Relaxed structures from a DFT study of CF3COOH adsorbed on hydroxylated monoclinic ZrO2(-111), with 4.5 bridging OH per nm²

They can include metastable forms and reference structures, such as a clean host or a free molecule. Learned potentials proposed many of the starting structures, and made any amorphous part.

A slab (C2F3H13O80Zr36), relaxed in r2SCAN+rVV10 with the first 45 atoms held:
134
Lattice="11.9703 0 0 -4.9808 11.1149 0 0 0 31" pbc="T T F"
H 0.136 2.003 5.001
H 6.455 5.707 5.001
H 0.808 9.414 5
H 7.439 2.711 5.131
H 1.79 6.416 5.131
H -3.862 10.115 5.135
O -0.314 2.757 5.399
O 6.005 6.461 5.4
O 0.357 10.167 5.4
O 7.946 3.331 5.665
O 2.297 7.037 5.664
O -3.355 10.739 5.665
O 10.665 0.424 6.316
O 5.014 4.129 6.315
O -0.636 7.834 6.316
O 4.149 0.677 6.63
O 8.146 0.699 6.563
Zr 9.684 2.355 6.648
O -1.501 4.382 6.631
O 2.496 4.404 6.561
Zr 4.033 6.059 6.648
O -3.155 8.109 6.562
O 4.819 8.087 6.63
Zr -1.617 9.764 6.647
Zr 3.741 2.632 7.046
Zr -1.91 6.337 7.046
Zr 4.411 10.042 7.046
Zr 6.226 0.108 7.101
Zr 0.575 3.813 7.1
Zr 6.894 7.518 7.101
O 1.75 2.014 7.175
O 8.07 5.719 7.178
O 2.42 9.424 7.178
Zr 0.501 0.4 7.405
Zr 6.821 4.106 7.405
Zr 1.17 7.811 7.405
O 5.89 2.14 7.743
O 0.24 5.845 7.743
O 6.559 9.55 7.743
O -0.659 2.231 8.026
O 5.661 5.936 8.027
O 0.011 9.641 8.027
O 8.57 3.07 8.241
O 2.919 6.775 8.241
O -2.731 10.48 8.24
O 3.808 3.004 8.993
O -1.839 6.765 8.959
O 4.461 10.421 8.995
O 6.688 0.184 9.339
O 1.031 3.896 9.305
O 7.338 7.618 9.305
O 0.244 0.329 9.537
O 6.553 4.012 9.544
O 0.919 7.732 9.545
Zr -0.097 5.736 9.825
Zr 6.225 9.461 9.839
Zr 5.556 2.025 9.868
O 4.25 0.456 10.007
O -1.415 4.16 9.957
O 4.922 7.879 10.04
Zr -0.292 2.348 10.158
Zr 8.618 3.546 10.239
Zr 6.03 6.043 10.158
Zr 0.407 9.731 10.219
Zr 2.972 7.283 10.293
Zr -2.672 10.986 10.25
O 9.739 1.722 10.429
O 4.103 5.438 10.434
Zr -2.889 7.587 10.534
O -1.545 9.139 10.466
Zr 8.407 0.14 10.616
Zr 2.789 3.867 10.571
O 8.087 5.592 10.827
O 1.77 1.893 10.882
O 2.483 9.277 10.937
O 7.303 1.994 11.124
O 1.655 5.689 11.052
O -3.997 9.437 11.091
O -1.245 6.475 11.377
O 4.545 2.877 11.485
O 5.227 10.314 11.452
O -0.218 2.899 12.186
O 6.101 6.507 12.229
O 0.486 10.351 12.211
O 8.992 3.67 12.37
O -2.293 11.111 12.383
O 3.435 7.3 12.486
O 2.491 3.836 12.65
O -3.2 7.505 12.65
O 0.8 7.639 12.649
O 8.099 0.065 12.728
Zr 7.906 5.477 12.948
Zr 1.521 1.847 13.011
O 6.562 3.933 13.219
Zr 1.935 5.887 13.22
Zr 2.159 9.136 13.154
O 0.289 0.241 13.257
Zr 7.751 2.106 13.319
Zr -1.091 7.031 13.272
Zr -3.467 9.561 13.286
Zr 5.268 10.764 13.371
Zr 4.6 3.256 13.46
O 5.809 1.551 13.834
O 9.84 1.584 13.779
Zr -1.362 3.593 13.777
O 0.121 5.299 13.795
Zr 5.189 7.488 13.782
O -1.448 8.965 13.774
O 6.572 8.985 13.845
Zr -0.657 11.009 13.774
O 3.307 1.796 14.109
O -2.323 5.498 14.075
O 4.069 9.228 14.105
O 3.624 5.056 14.381
O 0.404 2.67 14.735
O 6.955 6.305 14.7
O 1.997 7.489 14.726
O 1 10.034 14.772
O 8.641 3.19 15.001
O -2.624 10.576 15.019
H 1.907 0.208 15.428
H 0.929 3.193 15.352
H 8.2 3.925 15.439
H 6.106 5.059 15.423
H 7.459 6.776 15.369
H 2.704 7.455 15.386
H 0.892 9.325 15.417
C 4.227 5.386 15.604
O 4.517 6.692 15.647
O 5.336 4.495 15.695
F 3.023 3.629 16.678
F 2.113 5.588 16.72
C 3.295 4.949 16.766
F 3.848 5.184 17.951

A slab (C2F3H13O80Zr36), relaxed in r2SCAN+rVV10 with the first 45 atoms held:
134
Lattice="11.9703 0 0 -4.9808 11.1149 0 0 0 31" pbc="T T F"
H 0.136 2.003 5.001
H 6.455 5.707 5.001
H 0.808 9.414 5
H 7.439 2.711 5.131
H 1.79 6.416 5.131
H -3.862 10.115 5.135
O -0.314 2.757 5.399
O 6.005 6.461 5.4
O 0.357 10.167 5.4
O 7.946 3.331 5.665
O 2.297 7.037 5.664
O -3.355 10.739 5.665
O 10.665 0.424 6.316
O 5.014 4.129 6.315
O -0.636 7.834 6.316
O 4.149 0.677 6.63
O 8.146 0.699 6.563
Zr 9.684 2.355 6.648
O -1.501 4.382 6.631
O 2.496 4.404 6.561
Zr 4.033 6.059 6.648
O -3.155 8.109 6.562
O 4.819 8.087 6.63
Zr -1.617 9.764 6.647
Zr 3.741 2.632 7.046
Zr -1.91 6.337 7.046
Zr 4.411 10.042 7.046
Zr 6.226 0.108 7.101
Zr 0.575 3.813 7.1
Zr 6.894 7.518 7.101
O 1.75 2.014 7.175
O 8.07 5.719 7.178
O 2.42 9.424 7.178
Zr 0.501 0.4 7.405
Zr 6.821 4.106 7.405
Zr 1.17 7.811 7.405
O 5.89 2.14 7.743
O 0.24 5.845 7.743
O 6.559 9.55 7.743
O -0.659 2.231 8.026
O 5.661 5.936 8.027
O 0.011 9.641 8.027
O 8.57 3.07 8.241
O 2.919 6.775 8.241
O -2.731 10.48 8.24
O 3.805 3.023 8.989
O -1.844 6.753 8.962
O 4.462 10.419 8.991
O 6.691 0.175 9.332
O 1.037 3.893 9.304
O 7.333 7.612 9.304
O 0.249 0.331 9.543
O 6.556 4.018 9.544
O 0.923 7.73 9.551
Zr 5.564 2.025 9.847
Zr -0.092 5.733 9.832
Zr 6.224 9.45 9.841
O 4.252 0.46 10.004
O -1.409 4.163 9.965
O 4.908 7.876 10.064
Zr -0.285 2.35 10.163
Zr 8.621 3.559 10.246
Zr 6.041 6.046 10.169
Zr 0.399 9.735 10.202
Zr 2.962 7.251 10.3
Zr -2.677 10.983 10.252
O 9.743 1.724 10.428
O -1.55 9.142 10.44
O 4.103 5.441 10.456
Zr -2.887 7.583 10.54
Zr 8.42 0.148 10.598
Zr 2.784 3.872 10.582
O 8.097 5.59 10.845
O 1.786 1.906 10.896
O 2.484 9.255 10.947
O 7.31 1.994 11.104
O 1.646 5.679 11.071
O -4.004 9.425 11.086
O 4.55 2.872 11.446
O -1.204 6.522 11.383
O 5.223 10.318 11.437
O -0.209 2.896 12.183
O 6.127 6.538 12.205
O 0.471 10.295 12.205
O 9.016 3.675 12.371
O -2.313 11.077 12.368
O 3.335 7.296 12.6
O -3.187 7.507 12.646
O 8.095 0.06 12.707
O 2.539 3.859 12.709
O 0.822 7.613 12.868
Zr 1.511 1.835 13.019
Zr 7.875 5.492 12.993
Zr 2.182 9.156 13.103
O 6.609 3.878 13.202
O 0.285 0.246 13.25
Zr 7.783 2.103 13.299
Zr 1.945 5.803 13.345
Zr -1.115 7.019 13.296
Zr -3.497 9.542 13.3
Zr 4.648 3.218 13.396
Zr 5.272 10.743 13.362
O 5.846 1.514 13.844
O 9.85 1.571 13.784
Zr -1.366 3.587 13.783
O 0.081 5.265 13.758
Zr 5.175 7.426 13.815
O -1.451 8.966 13.805
O 6.547 9.009 13.832
Zr -0.696 10.987 13.761
O 3.325 1.76 14.052
O 4.447 5.235 14.095
O -2.346 5.494 14.107
O 4.047 9.241 14.102
O 0.434 2.696 14.739
O 6.925 6.403 14.662
O 1 10.116 14.829
O 8.63 3.162 15.013
O -2.654 10.587 15.015
O 1.919 7.776 15.124
H 0.979 3.329 15.229
H 1.494 10.845 15.221
O 2.553 5.224 15.301
H 1.868 0.217 15.42
H 8.158 3.892 15.428
C 3.87 5.516 15.372
H 1.42 8.507 15.529
H 7.252 6.514 15.556
O 4.187 6.836 15.62
H 2.762 7.579 15.618
F 4.698 3.339 15.909
C 4.541 4.612 16.445
F 5.766 4.999 16.808
F 3.809 4.479 17.538

A slab (C2F3H13O80Zr36), relaxed in r2SCAN+rVV10 with the first 45 atoms held:
134
Lattice="11.9703 0 0 -4.9808 11.1149 0 0 0 31" pbc="T T F"
H 0.136 2.003 5.001
H 6.455 5.707 5.001
H 0.808 9.414 5
H 7.439 2.711 5.131
H 1.79 6.416 5.131
H -3.862 10.115 5.135
O -0.314 2.757 5.399
O 6.005 6.461 5.4
O 0.357 10.167 5.4
O 7.946 3.331 5.665
O 2.297 7.037 5.664
O -3.355 10.739 5.665
O 10.665 0.424 6.316
O 5.014 4.129 6.315
O -0.636 7.834 6.316
O 4.149 0.677 6.63
O 8.146 0.699 6.563
Zr 9.684 2.355 6.648
O -1.501 4.382 6.631
O 2.496 4.404 6.561
Zr 4.033 6.059 6.648
O -3.155 8.109 6.562
O 4.819 8.087 6.63
Zr -1.617 9.764 6.647
Zr 3.741 2.632 7.046
Zr -1.91 6.337 7.046
Zr 4.411 10.042 7.046
Zr 6.226 0.108 7.101
Zr 0.575 3.813 7.1
Zr 6.894 7.518 7.101
O 1.75 2.014 7.175
O 8.07 5.719 7.178
O 2.42 9.424 7.178
Zr 0.501 0.4 7.405
Zr 6.821 4.106 7.405
Zr 1.17 7.811 7.405
O 5.89 2.14 7.743
O 0.24 5.845 7.743
O 6.559 9.55 7.743
O -0.659 2.231 8.026
O 5.661 5.936 8.027
O 0.011 9.641 8.027
O 8.57 3.07 8.241
O 2.919 6.775 8.241
O -2.731 10.48 8.24
O 3.806 3.028 8.989
O -1.854 6.711 8.985
O 4.48 10.442 8.976
O 6.677 0.203 9.309
O 1.041 3.901 9.329
O 7.355 7.596 9.309
O 6.571 4.025 9.543
O 0.906 7.728 9.543
O 0.243 0.319 9.552
Zr -0.081 5.738 9.843
Zr 6.235 9.438 9.845
Zr 5.543 2.05 9.86
O 4.242 0.461 10.002
O -1.397 4.166 10.029
O 4.909 7.885 9.979
Zr -0.262 2.344 10.199
Zr 6.038 6.045 10.168
Zr 2.967 7.278 10.249
Zr 0.376 9.763 10.173
Zr 8.636 3.566 10.258
Zr -2.683 10.96 10.26
O 4.097 5.447 10.429
O -1.553 9.127 10.431
Zr 8.425 0.153 10.533
O 9.747 1.735 10.454
Zr 2.802 3.861 10.602
Zr -2.882 7.562 10.575
O 1.827 1.867 10.865
O 8.103 5.567 10.896
O 2.42 9.312 10.864
O 7.32 1.994 11.09
O 1.665 5.707 11.101
O -4.013 9.394 11.095
O -1.131 6.573 11.428
O 5.188 10.285 11.433
O 4.571 2.886 11.467
O -0.164 2.794 12.207
O 6.111 6.608 12.17
O 0.436 10.335 12.232
O 3.353 7.428 12.369
O -2.332 11.006 12.392
O 9.028 3.659 12.491
O 8.093 0.07 12.647
O 2.46 3.776 12.707
O -3.214 7.477 12.67
Zr 1.572 1.755 13
Zr 7.82 5.503 13.036
Zr 2.189 9.204 13.015
O 6.614 3.831 13.132
O 0.905 7.611 13.11
O 0.239 0.18 13.224
Zr 7.884 2.064 13.198
Zr 2.1 5.842 13.283
Zr -3.594 9.488 13.32
Zr -1.081 6.985 13.361
Zr 5.249 10.718 13.365
Zr 4.572 3.395 13.463
O 4.155 5.322 13.732
Zr 4.966 7.324 13.755
O 6.458 8.917 13.816
Zr -0.744 10.855 13.844
O 9.774 1.573 13.873
Zr -1.211 3.655 13.882
O 0.202 5.267 13.859
O -1.514 8.922 13.851
O 3.421 1.711 13.99
O -2.345 5.504 14.07
O 3.971 9.243 14.117
O 5.979 1.449 14.232
O 0.564 2.547 14.719
O 6.603 6.222 14.731
O 1.031 9.826 14.727
O 2.941 6.917 14.979
O -2.746 10.576 15.013
H 6.283 5.463 15.242
H 1.774 0.204 15.417
C 6.109 2.186 15.437
O 7.574 2.39 15.429
H 2.478 7.633 15.428
H 0.997 2.99 15.455
O 5.391 3.275 15.485
H 1.518 10.223 15.455
O 10.07 3.507 15.784
H 7.951 3.136 15.932
H 10.257 2.655 16.189
F 4.645 0.583 16.412
C 5.803 1.266 16.652
F 6.756 0.334 16.879
F 5.646 1.951 17.771

A slab (C2F3H13O80Zr36), relaxed in r2SCAN+rVV10 with the first 45 atoms held:
134
Lattice="11.9703 0 0 -4.9808 11.1149 0 0 0 31" pbc="T T F"
H 0.136 2.003 5.001
H 6.455 5.707 5.001
H 0.808 9.414 5
H 7.439 2.711 5.131
H 1.79 6.416 5.131
H -3.862 10.115 5.135
O -0.314 2.757 5.399
O 6.005 6.461 5.4
O 0.357 10.167 5.4
O 7.946 3.331 5.665
O 2.297 7.037 5.664
O -3.355 10.739 5.665
O 10.665 0.424 6.316
O 5.014 4.129 6.315
O -0.636 7.834 6.316
O 4.149 0.677 6.63
O 8.146 0.699 6.563
Zr 9.684 2.355 6.648
O -1.501 4.382 6.631
O 2.496 4.404 6.561
Zr 4.033 6.059 6.648
O -3.155 8.109 6.562
O 4.819 8.087 6.63
Zr -1.617 9.764 6.647
Zr 3.741 2.632 7.046
Zr -1.91 6.337 7.046
Zr 4.411 10.042 7.046
Zr 6.226 0.108 7.101
Zr 0.575 3.813 7.1
Zr 6.894 7.518 7.101
O 1.75 2.014 7.175
O 8.07 5.719 7.178
O 2.42 9.424 7.178
Zr 0.501 0.4 7.405
Zr 6.821 4.106 7.405
Zr 1.17 7.811 7.405
O 5.89 2.14 7.743
O 0.24 5.845 7.743
O 6.559 9.55 7.743
O -0.659 2.231 8.026
O 5.661 5.936 8.027
O 0.011 9.641 8.027
O 8.57 3.07 8.241
O 2.919 6.775 8.241
O -2.731 10.48 8.24
O 3.799 3.007 8.988
O -1.854 6.713 8.986
O 4.464 10.425 8.999
O 6.696 0.197 9.33
O 1.034 3.896 9.315
O 7.349 7.615 9.323
O 0.243 0.319 9.544
O 6.558 4.014 9.544
O 0.913 7.725 9.548
Zr 5.569 2.023 9.846
Zr -0.087 5.734 9.842
Zr 6.213 9.458 9.874
O 4.251 0.46 10.01
O -1.403 4.168 10.018
O 4.911 7.876 10.023
Zr -0.288 2.341 10.17
Zr 8.612 3.56 10.249
Zr 6.037 6.05 10.163
Zr 0.397 9.753 10.173
Zr -2.674 10.951 10.243
Zr 2.967 7.258 10.265
O 9.74 1.739 10.416
O 4.089 5.426 10.408
O -1.554 9.13 10.407
Zr 8.454 0.15 10.626
Zr 2.78 3.866 10.578
Zr -2.881 7.57 10.579
O 1.789 1.864 10.865
O 8.085 5.587 10.868
O 2.452 9.282 10.895
O 7.309 1.992 11.126
O 1.647 5.687 11.11
O -3.992 9.416 11.114
O 4.535 2.871 11.442
O -1.115 6.573 11.439
O 5.231 10.321 11.485
O -0.196 2.821 12.211
O 6.077 6.52 12.191
O 0.44 10.236 12.198
O 8.973 3.704 12.376
O 3.327 7.336 12.389
O -2.308 11.072 12.384
O 8.084 0.039 12.736
O 2.437 3.734 12.689
O -3.218 7.453 12.672
Zr 1.565 1.744 12.958
Zr 7.814 5.506 13.017
Zr 2.189 9.171 13.026
Zr 7.74 2.084 13.321
O 6.576 3.877 13.251
Zr 2.113 5.774 13.328
O 0.931 7.557 13.27
Zr -3.543 9.489 13.321
O 0.29 0.206 13.361
Zr 4.591 3.252 13.382
Zr -1.056 6.96 13.373
Zr 5.26 10.685 13.51
O 9.831 1.584 13.695
Zr -1.425 3.579 13.721
O -1.458 8.91 13.733
O 4.177 5.205 13.785
Zr 4.961 7.247 13.785
O 6.515 8.869 13.784
Zr -0.679 10.937 13.8
O 5.827 1.486 13.877
O 0.183 5.144 13.877
O 3.304 1.749 14.12
O -2.353 5.485 14.115
O 3.974 9.126 14.086
O 6.692 6.267 14.761
O 1.047 9.95 14.765
O 0.37 2.602 14.902
O 8.653 3.144 15.016
O 2.992 6.816 15.032
O -2.579 10.491 15.032
H 0.846 3.335 15.317
H 7.18 6.862 15.341
H 1.56 10.529 15.337
H 8.202 3.883 15.439
H 2.544 7.562 15.446
H 1.971 0.088 15.519
H 0.266 1.801 15.638
O 5.572 10.792 15.754
O 0.321 0.84 16.591
C 6.49 11.007 16.56
F 6.945 8.743 17.076
C 6.648 9.927 17.66
F 5.502 9.767 18.332
F -4.357 10.204 18.53

A slab (C2F3H13O80Zr36), relaxed in r2SCAN+rVV10 with the first 45 atoms held:
134
Lattice="11.9703 0 0 -4.9808 11.1149 0 0 0 31" pbc="T T F"
H 0.136 2.003 5.001
H 6.455 5.707 5.001
H 0.808 9.414 5
H 7.439 2.711 5.131
H 1.79 6.416 5.131
H -3.862 10.115 5.135
O -0.314 2.757 5.399
O 6.005 6.461 5.4
O 0.357 10.167 5.4
O 7.946 3.331 5.665
O 2.297 7.037 5.664
O -3.355 10.739 5.665
O 10.665 0.424 6.316
O 5.014 4.129 6.315
O -0.636 7.834 6.316
O 4.149 0.677 6.63
O 8.146 0.699 6.563
Zr 9.684 2.355 6.648
O -1.501 4.382 6.631
O 2.496 4.404 6.561
Zr 4.033 6.059 6.648
O -3.155 8.109 6.562
O 4.819 8.087 6.63
Zr -1.617 9.764 6.647
Zr 3.741 2.632 7.046
Zr -1.91 6.337 7.046
Zr 4.411 10.042 7.046
Zr 6.226 0.108 7.101
Zr 0.575 3.813 7.1
Zr 6.894 7.518 7.101
O 1.75 2.014 7.175
O 8.07 5.719 7.178
O 2.42 9.424 7.178
Zr 0.501 0.4 7.405
Zr 6.821 4.106 7.405
Zr 1.17 7.811 7.405
O 5.89 2.14 7.743
O 0.24 5.845 7.743
O 6.559 9.55 7.743
O -0.659 2.231 8.026
O 5.661 5.936 8.027
O 0.011 9.641 8.027
O 8.57 3.07 8.241
O 2.919 6.775 8.241
O -2.731 10.48 8.24
O 3.801 3.016 8.984
O -1.855 6.716 8.984
O 4.459 10.4 8.995
O 6.688 0.183 9.325
O 1.031 3.899 9.311
O 7.347 7.61 9.317
O 0.24 0.312 9.543
O 6.558 4.015 9.544
O 0.919 7.728 9.544
Zr -0.098 5.739 9.845
Zr 6.229 9.443 9.848
Zr 5.562 2.029 9.854
O 4.25 0.468 10.018
O -1.401 4.168 10.037
O 4.914 7.871 10.053
Zr -0.284 2.333 10.169
Zr 6.048 6.037 10.156
Zr 0.39 9.746 10.177
Zr 8.618 3.544 10.257
Zr 2.97 7.255 10.279
Zr -2.68 10.973 10.257
O 9.733 1.714 10.396
O 4.093 5.434 10.434
O -1.562 9.15 10.405
Zr 8.423 0.149 10.6
Zr 2.774 3.858 10.564
Zr -2.869 7.577 10.583
O 1.779 1.879 10.876
O 8.116 5.574 10.856
O 2.446 9.257 10.925
O 7.297 1.986 11.112
O 1.647 5.7 11.104
O -3.994 9.412 11.113
O 4.535 2.902 11.441
O -1.087 6.651 11.424
O 5.222 10.306 11.452
O -0.248 2.749 12.192
O 6.117 6.508 12.178
O 0.445 10.235 12.203
O 8.979 3.636 12.387
O -2.316 11.091 12.395
O 3.293 7.321 12.502
O 8.087 0.041 12.696
O 2.449 3.753 12.668
O -3.211 7.446 12.676
Zr 1.505 1.774 13.03
Zr 7.868 5.457 13.002
Zr 2.167 9.188 13.075
O 6.561 3.887 13.245
O 0.273 0.167 13.326
Zr 7.733 2.073 13.338
Zr 2.063 5.72 13.309
Zr -3.503 9.502 13.314
Zr 4.573 3.301 13.386
Zr -1.078 6.952 13.387
Zr 5.256 10.676 13.396
O 0.956 7.547 13.47
O 0.082 5.126 13.604
Zr 5.092 7.305 13.749
O -1.473 8.941 13.732
O 5.79 1.519 13.794
O 9.821 1.501 13.807
Zr -1.368 3.534 13.776
O 6.522 8.888 13.82
Zr -0.68 10.983 13.791
O 4.098 5.285 13.948
O 3.304 1.8 14.123
O -2.351 5.458 14.115
O 3.991 9.145 14.105
O 6.781 6.23 14.711
O 0.396 2.615 14.757
O 1.048 10.055 14.75
O 8.619 3.142 15.016
O -2.592 10.55 15.033
H 0.896 3.238 15.295
H 1.942 0.182 15.448
H 8.173 3.896 15.417
H 7.242 6.757 15.369
O 1.961 5.809 15.548
H 1.042 9.46 15.512
F -0.874 7.118 15.968
O 4.516 7.198 15.959
H 4.346 6.253 16.082
C 1.439 6.724 16.245
H 3.653 7.634 16.161
O 1.908 7.828 16.523
F -0.329 5.145 16.724
C 0.01 6.435 16.776
F -0.185 6.875 18.009
